Relaxed surfaces of BiTa3O10 (Pmm2)

Miller indices refer to the conventional cell with roughly a = 3.9 Å, b = 3.9 Å, c = 13.2 Å. A slab's termination, or an adsorbate's site, needn't be the most stable one. Unless it was free, the lattice is the bulk crystal's, which may come from another functional.

A (011) slab (3 Bi, 30 O and 9 Ta atoms), relaxed in r2SCAN with the first 14 atoms held:
42
Lattice="3.8806 0 0 0 13.8525 0 0 0 24.7343" pbc="T T F"
O 0 1.736 11.219
O 0 8.519 11.177
Ta 0 3.784 11.816
O 1.94 3.828 11.829
Bi 0 10.759 11.831
O 1.94 11.146 11.944
O 0 5.652 12.362
O 0 12.752 12.413
Ta 0 0.673 12.931
Ta 0 7.438 12.884
O 1.94 7.551 12.916
O 1.94 0.797 12.967
O 0 9.56 13.503
O 0 2.82 13.557
O 1.94 11.886 7.191
O 0 9.458 7.544
O 0 2.74 7.66
O 1.94 4.755 7.664
Bi 0 11.597 7.879
Ta 0 4.661 8.122
O 0 6.583 8.484
O 0 13.61 8.747
Ta 0 8.405 9.105
Ta 0 1.54 9.17
O 1.94 1.744 9.323
O 1.94 8.397 9.311
O 0 10.649 9.742
O 0 4.097 9.867
O 0 7.165 14.838
O 0 0.483 14.93
O 1.94 10.165 15.091
O 1.94 2.914 15.427
Ta 0 3.027 15.6
Bi 0 10.085 15.651
O 0 4.779 16.239
O 0 11.915 16.527
Ta 0 6.715 16.59
Ta 0 13.841 16.696
O 0 1.907 17.129
O 1.94 6.61 17.054
O 0 8.638 17.074
O 1.94 13.782 17.151

A (001) slab (1 Bi, 10 O and 3 Ta atoms), relaxed in r2SCAN with the first 6 atoms held:
14
Lattice="3.8825 0 0 0 3.8806 0 0 0 26.5463" pbc="T T F"
Ta 0 0 12.056
O 0 1.94 12.185
O 1.941 0 12.597
O 0 0 14.293
Ta 1.941 0 14.73
O 1.941 1.94 14.775
O 1.941 0 7.345
Bi 0 0 8.131
O 0 1.94 8.482
O 0 0 10.216
O 1.941 0 16.682
Ta 1.941 0 18.516
O 0 0 18.876
O 1.941 1.94 18.911

A (010) slab (3 Bi, 30 O and 9 Ta atoms), relaxed in r2SCAN with the first 14 atoms held:
42
Lattice="3.8806 0 0 0 13.2973 0 0 0 24.6062" pbc="T T F"
Ta 0 1.835 11.332
O 1.94 1.964 11.332
O 0 4.072 11.332
O 0 8.875 11.332
Bi 0 11.208 11.332
O 1.94 11.612 11.332
O 0 13.285 11.332
O 0 2.375 13.274
Ta 0 4.508 13.274
O 1.94 4.554 13.274
O 0 6.454 13.274
Ta 0 8.316 13.274
O 1.94 8.433 13.274
O 0 10.526 13.274
O 1.94 11.221 6.554
O 1.94 1.919 7.077
Bi 0 11.152 7.309
O 0 3.887 7.537
O 0 8.992 7.51
Ta 0 1.874 7.562
O 0 13.28 7.634
O 0 6.459 9.192
Ta 0 4.586 9.302
Ta 0 8.384 9.295
O 0 10.631 9.347
O 0 2.209 9.389
O 1.94 4.44 9.449
O 1.94 8.435 9.484
O 1.94 11.237 14.802
O 1.94 2.037 15.175
O 0 8.544 15.247
Ta 0 1.87 15.321
O 0 4.266 15.257
Bi 0 11.291 15.329
O 0 0.029 15.515
O 0 2.542 17.113
Ta 0 4.499 17.096
Ta 0 8.378 17.07
O 0 10.398 17.147
O 0 6.451 17.219
O 1.94 8.413 17.538
O 1.94 4.502 17.556

A (012) slab (4 Bi, 40 O and 12 Ta atoms), relaxed in r2SCAN with the first 25 atoms held:
56
Lattice="3.8806 0 0 0 15.3984 0 0 0 29.0681" pbc="T T F"
Ta 0 6.83 11.878
O 1.94 6.869 11.901
Ta 0 3.542 12.206
O 1.94 3.654 12.272
O 0 11.58 12.404
O 0 8.51 12.86
O 0 5.474 13.334
Bi 0 13.594 13.58
Ta 0 10.118 13.798
O 1.94 13.943 13.784
O 1.94 10.219 13.857
O 0 3.03 14.155
O 0 15.388 14.628
O 0 12.026 14.913
Ta 0 4.872 15.231
O 1.94 4.912 15.254
Ta 0 1.584 15.559
O 1.94 1.696 15.624
O 0 9.622 15.757
O 0 6.553 16.212
O 0 3.516 16.687
Bi 0 11.637 16.933
O 1.94 11.985 17.137
Ta 0 8.16 17.151
O 1.94 8.261 17.21
O 0 7.064 7.594
O 0 3.949 7.853
O 1.94 8.956 8.192
Ta 0 8.717 8.565
Ta 0 5.449 8.751
O 1.94 5.611 8.961
O 0 13.577 9.146
O 0 10.567 9.31
O 1.94 0.572 9.466
Bi 0 0.157 10.056
O 0 7.753 10.127
Ta 0 12.139 10.366
O 1.94 12.113 10.602
O 0 5.034 10.796
O 0 1.88 11.37
O 0 14.102 11.574
O 0 0.869 17.408
O 0 13.452 18.055
O 0 10.002 18.401
O 1.94 2.955 18.503
Ta 0 3.034 18.72
O 0 7.201 18.856
Ta 0 15.167 18.886
O 1.94 14.987 19.336
O 0 4.563 19.784
O 0 1.517 19.869
Ta 0 6.43 20.488
Bi 0 10.116 20.541
O 1.94 6.225 20.913
O 1.94 10.777 20.891
O 0 8.212 21.298
